Relaxed structures from a DFT study of interstitial H at the Si core of the basal 30° Shockley partial in SiC (P63mc)

They can include metastable forms and reference structures, such as a clean host or a free molecule. Learned potentials proposed many of the starting structures, and made any amorphous part.

The defect in the dipole's cell (C448HSi448, charge +1), relaxed in r2SCAN:
897
Lattice="19.1785 -20.1684 -0.681 18.2296 20.1684 0.7312 0 0 12.3107" pbc="T T T"
Si 11.867 0.265 0.045
Si 20.802 -2.195 0.129
C 15.393 -0.33 0.084
C 17.271 -17.957 0.194
Si 20.836 -17.332 0.198
C 20.895 -5.352 0.241
Si 19.099 -4.729 0.227
C 19.045 -2.833 0.155
C 24.361 -2.803 0.151
Si 15.487 -2.219 0.191
C 15.552 -15.435 0.286
C 20.887 -15.442 0.251
Si 19.114 -14.809 0.261
C 19.141 -12.913 0.291
C 24.502 -12.926 0.316
Si 15.585 -12.288 0.324
Si 20.925 -12.29 0.293
C 15.592 -10.404 0.324
C 20.932 -10.397 0.304
Si 17.368 -9.773 0.302
Si 22.713 -9.765 0.326
C 17.361 -7.879 0.284
C 22.706 -7.86 0.32
Si 15.581 -7.261 0.298
Si 20.916 -7.246 0.284
C 15.561 -5.376 0.27
Si 13.78 -4.756 0.31
Si 24.47 -4.711 0.277
C 13.74 -2.863 0.275
Si 10.249 -2.318 0.337
C 13.806 -12.904 0.363
C 10.257 -10.391 0.425
C 26.289 -10.403 0.389
Si 12.037 -9.774 0.374
C 12.033 -7.893 0.355
Si 10.253 -7.285 0.416
Si 26.289 -7.215 0.405
C 10.249 -5.414 0.421
C 26.289 -5.278 0.385
Si 28.072 -9.773 0.457
C 28.07 -7.856 0.488
Si 8.479 -4.784 0.495
C 8.486 -2.906 0.536
C 31.678 -5.353 0.607
Si 29.903 -4.709 0.562
C 29.939 -2.804 0.633
Si 8.666 0.247 0.592
C 3.221 -2.845 0.669
Si 4.999 -2.221 0.652
Si 31.767 -2.193 0.702
C 5.074 -0.327 0.75
C 31.884 -0.299 0.843
Si 3.326 0.312 0.779
Si 35.425 0.321 0.842
Si 30.153 0.345 0.917
C 3.425 2.203 0.876
Si 7.05 2.786 0.94
H 27.249 -2.424 1.036
C 8.847 2.114 0.99
C 30.202 2.24 1.025
Si 33.742 2.846 0.963
C 7.09 4.685 0.998
Si 5.303 5.337 0.966
Si 7.112 7.858 1.044
Si 28.482 2.975 1.138
Si 10.697 5.295 1.123
Si 32.019 5.375 1.068
C 10.69 7.21 1.127
C 28.49 4.826 1.159
Si 26.71 5.423 1.235
C 26.708 7.298 1.228
Si 12.474 7.849 1.208
Si 28.488 7.906 1.17
C 12.467 9.75 1.219
Si 24.927 10.401 1.226
C 24.929 12.281 1.222
C 24.998 2.252 1.306
C 12.497 4.683 1.259
C 23.182 4.754 1.316
Si 16.075 5.349 1.327
Si 21.402 5.375 1.338
C 16.053 7.245 1.284
C 21.384 7.265 1.307
Si 17.828 7.876 1.304
Si 23.153 7.899 1.282
C 17.819 9.765 1.293
C 23.15 9.777 1.264
Si 14.251 10.387 1.265
Si 19.598 10.4 1.293
C 14.257 12.289 1.286
C 19.605 12.292 1.301
Si 12.478 12.917 1.256
Si 17.83 12.914 1.311
Si 23.16 12.909 1.27
C 17.855 14.804 1.343
C 23.175 14.792 1.302
Si 16.086 15.437 1.345
Si 21.412 15.431 1.339
Si 25.058 0.362 1.435
C 14.339 2.189 1.42
C 19.704 2.217 1.421
Si 12.522 2.785 1.353
Si 17.914 2.839 1.423
Si 23.219 2.87 1.364
C 17.864 4.726 1.356
C 16.136 17.333 1.407
Si 17.927 17.964 1.422
C 23.336 -0.294 1.513
Si 19.799 0.324 1.528
C 18.004 19.859 1.499
C 18.056 -0.321 1.57
Si 14.448 0.298 1.598
C 19.932 -17.959 1.723
Si 18.169 -17.328 1.741
C 16.391 -2.846 1.73
C 21.725 -2.821 1.689
Si 18.143 -2.209 1.683
Si 23.482 -2.169 1.693
C 12.661 -0.352 1.693
C 18.216 -15.439 1.795
Si 16.448 -14.805 1.824
Si 21.793 -14.816 1.799
C 21.819 -12.916 1.83
Si 18.252 -12.29 1.835
C 18.26 -10.402 1.84
Si 20.038 -9.769 1.839
C 14.694 -7.881 1.846
C 20.03 -7.871 1.824
Si 18.246 -7.254 1.816
C 18.224 -5.365 1.778
C 23.583 -5.33 1.818
Si 16.438 -4.74 1.791
Si 21.777 -4.719 1.774
Si 12.826 -2.234 1.806
C 16.471 -12.913 1.854
Si 12.925 -12.274 1.912
Si 23.606 -12.296 1.853
C 12.928 -10.398 1.905
C 23.61 -10.396 1.871
Si 14.702 -9.771 1.866
Si 25.394 -9.765 1.919
C 25.389 -7.848 1.929
Si 12.913 -7.266 1.882
Si 23.597 -7.234 1.863
C 12.894 -5.38 1.866
Si 11.113 -4.758 1.943
Si 9.365 -9.773 1.973
C 9.363 -7.899 1.961
Si 7.59 -7.275 2.021
Si 28.984 -7.249 2.048
C 7.598 -5.401 2.045
Si 27.231 -4.725 1.961
C 11.066 -2.832 1.95
C 29.006 -5.353 2.073
Si 5.839 -4.75 2.106
C 27.376 -2.827 2.058
Si 7.665 -2.259 2.117
Si 32.591 -4.727 2.171
C 5.876 -2.856 2.165
C 32.64 -2.828 2.242
Si 2.35 -2.209 2.219
Si 29.162 -2.173 2.24
C 7.826 -0.367 2.196
Si 34.442 -2.202 2.274
C 2.421 -0.314 2.296
Si 0.669 0.319 2.32
Si 6.025 0.287 2.278
Si 27.635 0.541 2.341
C 34.525 -0.307 2.371
Si 32.77 0.33 2.409
C 6.125 2.175 2.446
Si 4.344 2.819 2.432
C 29.281 -0.297 2.463
C 32.846 2.219 2.498
C 4.394 4.713 2.489
Si 9.78 2.726 2.62
Si 31.096 2.863 2.567
C 9.791 4.645 2.627
C 31.125 4.749 2.613
Si 8.001 5.308 2.561
C 8.008 7.221 2.588
C 27.621 2.359 2.698
Si 29.371 5.42 2.691
C 29.377 7.295 2.7
Si 9.794 7.845 2.656
C 9.789 9.752 2.685
Si 25.854 2.92 2.817
C 25.828 4.79 2.791
Si 13.394 5.327 2.8
Si 24.054 5.399 2.839
C 13.376 7.229 2.762
C 18.721 7.255 2.849
C 24.044 7.282 2.817
Si 15.155 7.864 2.812
Si 20.493 7.886 2.844
Si 25.818 7.906 2.774
C 15.146 9.757 2.809
C 20.487 9.77 2.829
C 25.816 9.778 2.757
Si 11.576 10.382 2.751
Si 16.928 10.393 2.83
Si 22.263 10.404 2.808
C 11.582 12.287 2.781
C 16.935 12.29 2.845
C 22.269 12.291 2.811
Si 15.158 12.912 2.836
Si 20.497 12.915 2.84
C 11.606 2.135 2.895
C 22.355 2.231 2.921
Si 15.236 2.824 2.948
Si 20.572 2.851 2.946
C 15.19 4.713 2.866
C 20.527 4.737 2.889
Si 18.743 5.362 2.887
C 15.184 14.805 2.869
C 20.519 14.801 2.872
Si 18.753 15.435 2.892
C 26.054 -0.263 2.967
Si 22.437 0.34 3.039
C 17.036 2.206 2.971
C 18.797 17.329 2.95
C 15.401 -0.334 3.128
C 20.695 -0.311 3.085
Si 17.144 0.311 3.084
C 19.047 -2.834 3.235
C 24.458 -2.792 3.247
Si 20.806 -2.198 3.209
C 17.271 -17.957 3.272
Si 20.837 -17.333 3.273
C 20.888 -15.442 3.328
Si 19.114 -14.809 3.338
C 15.562 -5.376 3.344
C 20.895 -5.354 3.319
Si 19.1 -4.73 3.306
C 13.741 -2.867 3.331
Si 15.487 -2.222 3.256
Si 26.24 -2.118 3.327
Si 11.789 0.254 3.294
C 15.553 -15.434 3.363
C 13.807 -12.904 3.44
C 19.141 -12.914 3.369
C 24.499 -12.924 3.394
Si 15.586 -12.288 3.4
Si 20.925 -12.291 3.37
C 15.593 -10.404 3.399
C 20.932 -10.398 3.381
Si 17.369 -9.773 3.379
Si 22.713 -9.766 3.403
C 12.033 -7.893 3.432
C 17.362 -7.88 3.359
C 22.706 -7.861 3.397
Si 15.581 -7.262 3.375
Si 20.916 -7.246 3.362
Si 13.781 -4.758 3.383
Si 24.484 -4.699 3.357
C 10.257 -10.389 3.503
C 26.288 -10.406 3.467
Si 12.037 -9.774 3.45
Si 28.073 -9.778 3.536
Si 10.253 -7.286 3.484
Si 26.287 -7.232 3.485
C 10.248 -5.416 3.491
C 26.286 -5.323 3.461
C 28.071 -7.865 3.565
Si 8.476 -4.79 3.584
C 8.473 -2.917 3.646
Si 10.227 -2.317 3.597
C 31.689 -5.361 3.689
Si 29.919 -4.719 3.652
C 3.221 -2.844 3.74
Si 5 -2.221 3.721
C 29.998 -2.819 3.757
Si 31.788 -2.19 3.806
C 5.083 -0.327 3.793
Si 3.33 0.312 3.836
Si 8.592 0.262 3.841
C 31.868 -0.294 3.942
Si 35.428 0.321 3.921
Si 30.113 0.357 4.015
C 3.428 2.202 3.95
Si 7.036 2.802 4.024
Si 33.743 2.847 4.041
Si 5.3 5.342 4.045
C 8.812 2.138 4.086
C 30.207 2.241 4.11
C 7.082 4.695 4.077
Si 32.02 5.375 4.146
Si 7.111 7.856 4.121
C 10.217 -0.507 4.159
Si 28.477 2.928 4.223
C 28.486 4.801 4.239
Si 10.699 5.295 4.198
C 10.691 7.21 4.203
Si 28.487 7.908 4.247
C 12.502 4.687 4.33
Si 26.713 5.418 4.312
C 26.71 7.295 4.305
Si 12.474 7.848 4.287
C 12.468 9.748 4.299
C 23.15 9.777 4.341
Si 14.253 10.385 4.343
Si 24.927 10.402 4.303
C 24.93 12.282 4.299
Si 12.483 12.912 4.335
Si 23.16 12.91 4.345
C 24.999 2.258 4.377
Si 12.535 2.795 4.424
Si 23.222 2.869 4.437
C 17.863 4.725 4.434
C 23.182 4.754 4.393
Si 16.074 5.348 4.405
Si 21.403 5.375 4.415
C 16.052 7.244 4.362
C 21.384 7.265 4.385
Si 17.827 7.876 4.382
Si 23.154 7.899 4.358
C 17.819 9.764 4.371
Si 19.598 10.399 4.37
C 14.26 12.286 4.366
C 19.606 12.292 4.379
Si 17.831 12.914 4.389
C 17.857 14.803 4.422
C 23.175 14.792 4.374
Si 16.088 15.436 4.424
Si 21.412 15.431 4.414
Si 25.109 0.369 4.484
C 14.356 2.191 4.492
C 19.701 2.216 4.5
Si 17.911 2.837 4.501
C 16.138 17.332 4.486
Si 17.928 17.963 4.5
C 18.037 -0.32 4.65
C 23.361 -0.291 4.573
Si 19.789 0.322 4.606
C 18.006 19.859 4.578
C 12.845 -0.367 4.749
Si 14.533 0.297 4.659
C 19.934 -17.96 4.8
Si 18.17 -17.33 4.819
Si 21.782 -4.719 4.849
C 16.38 -2.843 4.808
C 21.734 -2.82 4.762
Si 18.137 -2.208 4.759
Si 23.502 -2.175 4.751
C 18.216 -15.44 4.872
Si 16.447 -14.805 4.902
Si 21.789 -14.812 4.877
C 16.47 -12.912 4.932
C 21.817 -12.914 4.908
Si 18.252 -12.29 4.913
Si 23.605 -12.297 4.931
C 18.259 -10.402 4.917
C 23.609 -10.398 4.95
Si 14.707 -9.777 4.944
Si 20.037 -9.769 4.916
C 14.705 -7.894 4.923
C 20.029 -7.872 4.902
Si 18.244 -7.254 4.893
Si 23.598 -7.235 4.94
C 12.927 -5.419 4.943
C 18.221 -5.364 4.856
C 23.584 -5.336 4.893
Si 16.433 -4.738 4.869
C 27.207 -2.738 4.921
Si 12.871 -2.261 4.88
Si 12.925 -12.273 4.989
C 12.929 -10.397 4.983
Si 25.393 -9.768 4.998
C 9.365 -7.891 5.039
C 25.387 -7.856 5.009
Si 12.929 -7.286 4.959
Si 11.153 -4.838 5.017
Si 27.196 -4.67 5.002
C 11.166 -3.009 5.019
Si 9.366 -9.769 5.051
Si 7.589 -7.277 5.1
Si 28.97 -7.235 5.123
C 7.59 -5.405 5.125
C 28.98 -5.327 5.147
Si 5.829 -4.756 5.184
C 5.844 -2.87 5.244
Si 7.602 -2.251 5.199
Si 32.597 -4.729 5.251
C 32.66 -2.832 5.328
Si 2.357 -2.209 5.297
Si 29.04 -2.151 5.252
C 7.614 -0.358 5.296
Si 34.45 -2.202 5.357
C 2.439 -0.313 5.372
C 34.532 -0.306 5.447
Si 0.678 0.318 5.397
Si 5.929 0.303 5.37
C 29.168 -0.264 5.521
Si 32.782 0.333 5.479
C 6.101 2.188 5.527
Si 4.334 2.831 5.512
C 32.851 2.221 5.576
Si 31.1 2.866 5.641
C 4.388 4.721 5.568
Si 8.002 5.308 5.638
Si 9.799 2.739 5.688
C 9.797 4.652 5.704
C 31.127 4.752 5.69
C 8.008 7.221 5.666
Si 9.794 7.844 5.734
C 27.592 2.372 5.772
Si 29.373 5.422 5.759
C 13.374 7.227 5.842
C 29.377 7.296 5.774
Si 25.818 7.907 5.85
C 9.789 9.751 5.764
C 25.817 9.78 5.833
Si 11.572 10.386 5.829
C 10.243 -0.516 5.899
Si 25.838 2.933 5.887
C 15.189 4.712 5.947
C 25.822 4.799 5.87
Si 13.392 5.324 5.881
Si 24.05 5.404 5.916
C 18.721 7.255 5.927
C 24.042 7.286 5.895
Si 15.154 7.863 5.89
Si 20.493 7.886 5.922
C 15.146 9.756 5.888
C 20.487 9.771 5.907
Si 16.928 10.392 5.908
Si 22.263 10.404 5.886
C 11.573 12.295 5.858
C 16.936 12.289 5.923
C 22.27 12.292 5.888
Si 15.159 12.911 5.914
Si 20.498 12.915 5.918
C 15.187 14.803 5.949
C 25.949 -0.285 6.031
C 11.637 2.154 5.955
C 22.357 2.231 5.996
Si 15.232 2.823 6.028
Si 20.574 2.85 6.021
C 20.527 4.737 5.966
Si 18.744 5.362 5.964
C 20.52 14.802 5.95
Si 18.754 15.436 5.97
C 18.801 17.331 6.029
Si 22.448 0.34 6.098
Si 27.593 0.555 6.133
C 17.033 2.206 6.052
C 15.392 -0.33 6.239
C 20.702 -0.31 6.155
Si 11.867 0.265 6.201
Si 17.139 0.312 6.181
C 19.048 -2.834 6.308
C 24.431 -2.8 6.331
Si 15.486 -2.219 6.345
Si 20.809 -2.198 6.278
C 17.271 -17.957 6.35
Si 20.836 -17.333 6.353
C 15.553 -15.434 6.442
C 20.887 -15.442 6.406
Si 19.114 -14.809 6.417
C 19.141 -12.913 6.447
Si 20.925 -12.291 6.448
C 17.361 -7.88 6.439
Si 20.916 -7.246 6.439
C 15.561 -5.376 6.425
C 20.895 -5.354 6.394
Si 19.101 -4.73 6.381
Si 24.473 -4.7 6.433
C 13.739 -2.863 6.429
Si 26.206 -2.136 6.351
C 13.806 -12.904 6.518
C 24.501 -12.927 6.472
Si 15.585 -12.288 6.48
C 15.592 -10.404 6.48
C 20.932 -10.398 6.459
C 26.288 -10.406 6.546
Si 12.037 -9.774 6.53
Si 17.368 -9.773 6.457
Si 22.713 -9.765 6.481
C 12.033 -7.892 6.51
C 22.705 -7.861 6.475
Si 15.581 -7.261 6.453
C 26.28 -5.304 6.527
Si 13.78 -4.756 6.465
Si 10.249 -2.318 6.492
C 10.258 -10.39 6.58
Si 28.072 -9.774 6.613
C 28.068 -7.859 6.642
Si 10.253 -7.285 6.572
Si 26.285 -7.22 6.556
C 10.249 -5.414 6.576
Si 8.479 -4.785 6.651
Si 29.903 -4.703 6.715
C 8.486 -2.906 6.691
Si 8.666 0.247 6.747
C 31.678 -5.352 6.763
C 3.221 -2.845 6.824
C 29.947 -2.804 6.784
Si 4.999 -2.222 6.807
Si 31.765 -2.192 6.861
C 5.074 -0.327 6.905
Si 3.326 0.312 6.935
C 31.883 -0.297 7
Si 35.426 0.322 6.999
C 3.425 2.203 7.031
Si 30.148 0.347 7.07
C 8.847 2.114 7.145
Si 7.05 2.786 7.095
Si 33.743 2.847 7.119
Si 5.303 5.337 7.122
C 30.202 2.243 7.181
C 7.09 4.685 7.153
Si 32.019 5.376 7.224
Si 7.112 7.857 7.2
Si 28.482 2.976 7.291
C 28.49 4.829 7.313
Si 10.698 5.295 7.279
C 10.69 7.21 7.283
Si 28.488 7.907 7.324
C 12.497 4.683 7.415
Si 26.711 5.426 7.387
C 16.053 7.245 7.44
C 26.709 7.3 7.382
Si 12.473 7.85 7.364
Si 23.153 7.9 7.436
C 12.466 9.752 7.376
C 17.819 9.765 7.449
C 23.15 9.777 7.419
Si 14.251 10.387 7.421
Si 19.598 10.399 7.448
Si 24.927 10.401 7.381
C 14.256 12.289 7.443
C 24.929 12.281 7.378
Si 12.477 12.919 7.411
Si 23.16 12.909 7.425
C 24.995 2.259 7.457
Si 12.522 2.785 7.509
Si 23.218 2.873 7.514
C 17.864 4.727 7.511
C 23.18 4.756 7.47
Si 16.075 5.35 7.482
Si 21.401 5.377 7.493
C 21.383 7.266 7.462
Si 17.828 7.876 7.459
C 19.606 12.292 7.456
Si 17.831 12.914 7.467
C 17.857 14.804 7.5
C 23.175 14.792 7.457
Si 16.088 15.437 7.503
Si 21.412 15.431 7.495
Si 25.063 0.365 7.564
C 14.339 2.189 7.576
C 19.702 2.217 7.575
Si 17.913 2.839 7.577
C 16.141 17.333 7.568
Si 17.929 17.964 7.58
C 18.053 -0.321 7.723
C 23.335 -0.292 7.665
Si 19.796 0.324 7.678
C 18.005 19.859 7.655
C 21.721 -2.821 7.841
Si 18.14 -2.209 7.833
Si 23.483 -2.176 7.819
C 12.661 -0.352 7.848
Si 14.448 0.298 7.753
C 19.932 -17.959 7.878
Si 18.169 -17.328 7.897
C 18.223 -5.365 7.932
Si 16.437 -4.74 7.945
Si 21.776 -4.72 7.926
C 16.388 -2.847 7.883
C 18.216 -15.439 7.95
Si 16.448 -14.805 7.98
Si 21.793 -14.816 7.954
C 16.471 -12.913 8.01
C 21.819 -12.916 7.985
Si 18.252 -12.29 7.99
Si 23.606 -12.296 8.008
C 18.26 -10.402 7.995
C 23.61 -10.396 8.027
Si 14.702 -9.771 8.021
Si 20.038 -9.769 7.994
C 14.694 -7.881 8.001
C 20.03 -7.872 7.979
Si 12.913 -7.266 8.037
Si 18.245 -7.254 7.97
Si 23.595 -7.234 8.018
C 12.894 -5.38 8.021
C 23.579 -5.334 7.973
C 27.211 -2.724 7.964
Si 12.826 -2.234 7.961
Si 12.924 -12.274 8.068
C 12.928 -10.398 8.06
Si 9.365 -9.773 8.128
Si 25.393 -9.764 8.074
C 9.363 -7.898 8.116
C 25.387 -7.849 8.084
Si 11.113 -4.758 8.098
Si 27.193 -4.662 8.067
C 11.066 -2.832 8.105
Si 7.59 -7.275 8.177
Si 28.968 -7.228 8.198
C 7.598 -5.401 8.2
C 28.976 -5.318 8.22
Si 5.839 -4.75 8.261
Si 32.586 -4.724 8.326
C 5.876 -2.856 8.32
Si 7.665 -2.259 8.273
Si 29.059 -2.156 8.314
C 32.635 -2.826 8.398
Si 2.351 -2.208 8.375
Si 34.438 -2.201 8.432
C 7.826 -0.367 8.351
Si 6.026 0.287 8.434
C 2.421 -0.314 8.452
C 34.523 -0.306 8.527
Si 0.67 0.319 8.475
Si 27.634 0.559 8.49
C 29.269 -0.29 8.615
Si 32.768 0.331 8.563
C 6.125 2.175 8.602
Si 4.344 2.819 8.587
C 4.394 4.713 8.645
C 32.846 2.219 8.654
Si 31.095 2.864 8.721
Si 8.001 5.308 8.717
C 8.008 7.221 8.744
Si 9.78 2.726 8.775
C 9.791 4.645 8.782
C 31.125 4.75 8.769
Si 29.371 5.421 8.845
Si 9.793 7.847 8.812
C 9.788 9.754 8.841
C 27.616 2.373 8.854
C 25.827 4.799 8.944
C 13.376 7.23 8.918
C 29.376 7.296 8.856
Si 25.817 7.907 8.928
C 25.816 9.778 8.912
Si 11.571 10.389 8.906
C 11.571 12.299 8.935
Si 25.851 2.934 8.961
C 15.19 4.713 9.022
C 20.524 4.739 9.044
Si 13.394 5.328 8.955
Si 18.742 5.363 9.042
Si 24.052 5.404 8.993
C 18.72 7.256 9.005
C 24.043 7.285 8.972
Si 15.154 7.865 8.967
Si 20.492 7.887 8.999
C 15.145 9.758 8.965
C 20.487 9.771 8.985
Si 16.927 10.394 8.986
Si 22.263 10.404 8.964
C 16.934 12.291 9.001
C 22.269 12.291 8.966
Si 15.156 12.913 8.991
Si 20.497 12.915 8.996
C 15.181 14.807 9.025
C 20.519 14.801 9.028
Si 18.753 15.435 9.048
C 26.04 -0.234 9.119
C 11.606 2.135 9.051
C 17.036 2.206 9.126
C 22.35 2.237 9.073
Si 15.236 2.824 9.103
Si 20.568 2.854 9.099
C 18.799 17.329 9.107
C 20.688 -0.309 9.236
Si 17.144 0.311 9.238
Si 22.425 0.347 9.177
Si 20.79 -2.196 9.349
C 15.401 -0.334 9.284
C 17.271 -17.957 9.427
Si 20.837 -17.333 9.429
C 19.037 -2.835 9.386
C 24.431 -2.783 9.4
Si 15.487 -2.222 9.41
Si 26.207 -2.098 9.366
Si 11.79 0.254 9.449
C 15.553 -15.434 9.519
C 20.888 -15.442 9.484
Si 19.114 -14.809 9.494
C 19.141 -12.913 9.524
C 24.5 -12.923 9.549
Si 20.925 -12.291 9.525
C 20.932 -10.398 9.536
Si 17.369 -9.773 9.534
C 17.362 -7.879 9.515
Si 15.581 -7.262 9.53
Si 20.915 -7.247 9.516
C 15.562 -5.376 9.499
C 20.893 -5.354 9.473
Si 13.781 -4.758 9.538
Si 19.098 -4.73 9.46
Si 24.473 -4.696 9.507
C 13.741 -2.867 9.486
C 13.806 -12.904 9.596
Si 15.586 -12.288 9.556
C 15.593 -10.404 9.554
C 26.288 -10.402 9.623
Si 12.037 -9.774 9.606
Si 22.713 -9.766 9.559
C 12.033 -7.893 9.588
C 22.705 -7.862 9.552
Si 10.253 -7.286 9.64
Si 26.285 -7.216 9.631
C 10.248 -5.416 9.646
C 26.28 -5.296 9.6
C 10.257 -10.389 9.659
Si 28.072 -9.771 9.689
C 28.067 -7.854 9.718
Si 8.476 -4.79 9.74
C 31.672 -5.35 9.841
Si 29.896 -4.701 9.794
C 8.474 -2.917 9.802
Si 10.228 -2.317 9.753
C 3.222 -2.844 9.896
C 29.93 -2.802 9.87
Si 5.001 -2.221 9.877
Si 31.754 -2.186 9.943
C 5.083 -0.326 9.949
Si 3.33 0.312 9.992
Si 8.593 0.262 9.997
C 31.86 -0.293 10.094
Si 35.427 0.322 10.076
C 3.428 2.202 10.106
Si 30.107 0.357 10.16
C 8.812 2.138 10.242
Si 7.036 2.802 10.18
Si 33.742 2.847 10.196
C 7.082 4.695 10.233
Si 5.3 5.342 10.2
C 10.217 -0.507 10.315
C 30.203 2.241 10.264
Si 32.02 5.376 10.301
Si 7.111 7.858 10.277
Si 28.476 2.933 10.376
C 28.485 4.804 10.395
Si 10.699 5.295 10.353
C 10.691 7.211 10.359
Si 12.474 7.85 10.441
Si 28.487 7.909 10.403
C 24.988 2.288 10.524
C 12.502 4.687 10.485
C 23.178 4.762 10.548
Si 26.712 5.42 10.467
C 16.052 7.245 10.518
C 21.383 7.268 10.54
C 26.709 7.296 10.461
Si 17.827 7.876 10.537
Si 23.153 7.9 10.514
C 12.466 9.753 10.454
C 17.819 9.765 10.527
C 23.15 9.778 10.497
Si 14.25 10.388 10.498
Si 19.598 10.4 10.526
Si 24.927 10.402 10.458
C 14.254 12.29 10.52
C 19.605 12.292 10.534
C 24.93 12.282 10.454
Si 12.475 12.921 10.488
Si 17.83 12.914 10.544
Si 23.16 12.91 10.501
C 23.176 14.792 10.53
Si 25.076 0.422 10.592
C 14.356 2.191 10.648
Si 12.535 2.795 10.58
Si 23.211 2.882 10.589
C 17.863 4.726 10.589
Si 16.074 5.348 10.56
Si 21.399 5.38 10.57
C 17.855 14.804 10.577
Si 16.086 15.437 10.579
Si 21.412 15.432 10.57
C 16.136 17.333 10.641
C 23.344 -0.276 10.719
C 19.701 2.217 10.655
Si 17.91 2.837 10.656
Si 17.927 17.964 10.656
C 18.005 19.859 10.734
C 18.036 -0.32 10.805
Si 14.534 0.297 10.815
Si 19.787 0.324 10.76
C 21.7 -2.822 10.909
Si 18.135 -2.208 10.915
Si 23.432 -2.159 10.857
C 12.846 -0.367 10.905
C 19.934 -17.96 10.956
Si 18.17 -17.329 10.975
C 18.216 -15.44 11.028
Si 21.79 -14.811 11.033
Si 18.244 -7.254 11.049
C 18.22 -5.364 11.011
C 23.581 -5.334 11.048
Si 16.432 -4.738 11.024
Si 21.774 -4.722 11.003
C 16.379 -2.843 10.964
C 27.188 -2.727 11.036
Si 12.871 -2.261 11.035
Si 16.447 -14.805 11.058
C 16.471 -12.912 11.088
C 21.818 -12.913 11.063
Si 12.925 -12.273 11.145
Si 18.252 -12.29 11.068
Si 23.606 -12.295 11.087
C 12.929 -10.397 11.138
C 18.259 -10.401 11.073
C 23.611 -10.394 11.105
Si 14.707 -9.777 11.099
Si 20.037 -9.769 11.072
C 14.705 -7.894 11.079
C 20.029 -7.871 11.058
Si 12.93 -7.286 11.115
Si 23.595 -7.235 11.094
C 12.927 -5.419 11.098
Si 27.184 -4.669 11.149
Si 9.366 -9.769 11.207
Si 25.395 -9.761 11.153
C 9.365 -7.891 11.195
C 25.39 -7.841 11.163
Si 11.153 -4.838 11.172
C 11.166 -3.009 11.175
Si 7.589 -7.277 11.256
Si 28.966 -7.229 11.277
C 7.59 -5.405 11.281
C 28.97 -5.314 11.299
Si 5.83 -4.756 11.34
Si 32.588 -4.726 11.402
C 5.844 -2.87 11.4
Si 7.602 -2.251 11.355
Si 29.037 -2.136 11.399
C 32.639 -2.829 11.47
Si 2.357 -2.209 11.452
Si 34.44 -2.201 11.506
C 7.614 -0.358 11.451
C 2.439 -0.313 11.528
Si 5.929 0.303 11.525
C 34.529 -0.307 11.601
Si 0.678 0.318 11.552
Si 32.779 0.332 11.631
C 29.163 -0.261 11.675
C 6.101 2.189 11.682
C 32.849 2.22 11.73
Si 4.334 2.831 11.667
C 4.388 4.721 11.723
Si 9.799 2.739 11.843
Si 31.099 2.865 11.795
C 31.126 4.751 11.845
Si 8.002 5.309 11.793
C 8.008 7.222 11.821
C 27.589 2.373 11.926
C 9.796 4.652 11.859
Si 29.373 5.423 11.915
C 29.377 7.297 11.93
Si 9.794 7.846 11.889
C 9.788 9.755 11.918
Si 25.835 2.937 12.045
C 25.82 4.8 12.026
Si 13.392 5.324 12.036
C 13.374 7.227 11.996
Si 15.154 7.864 12.045
Si 25.818 7.907 12.006
C 15.145 9.758 12.042
C 25.817 9.78 11.989
Si 11.571 10.39 11.984
Si 22.263 10.404 12.042
C 11.57 12.301 12.013
C 22.27 12.292 12.044
Si 25.937 -2.012 12.119
C 10.243 -0.516 12.054
C 11.637 2.154 12.11
C 15.189 4.712 12.103
C 20.527 4.738 12.121
Si 18.743 5.363 12.12
Si 24.049 5.406 12.072
C 18.721 7.256 12.082
C 24.042 7.286 12.05
Si 20.493 7.887 12.078
C 20.487 9.771 12.062
Si 16.927 10.393 12.063
C 16.934 12.29 12.078
Si 15.157 12.913 12.068
Si 20.498 12.916 12.073
C 15.182 14.806 12.102
C 20.52 14.802 12.105
Si 18.754 15.436 12.125
C 25.915 -0.222 12.15
C 17.033 2.206 12.209
C 22.358 2.235 12.153
Si 15.233 2.823 12.184
Si 20.572 2.852 12.178
C 18.801 17.331 12.184
C 20.701 -0.309 12.312
Si 17.14 0.312 12.337
Si 22.442 0.346 12.257
Si 27.596 0.562 12.279
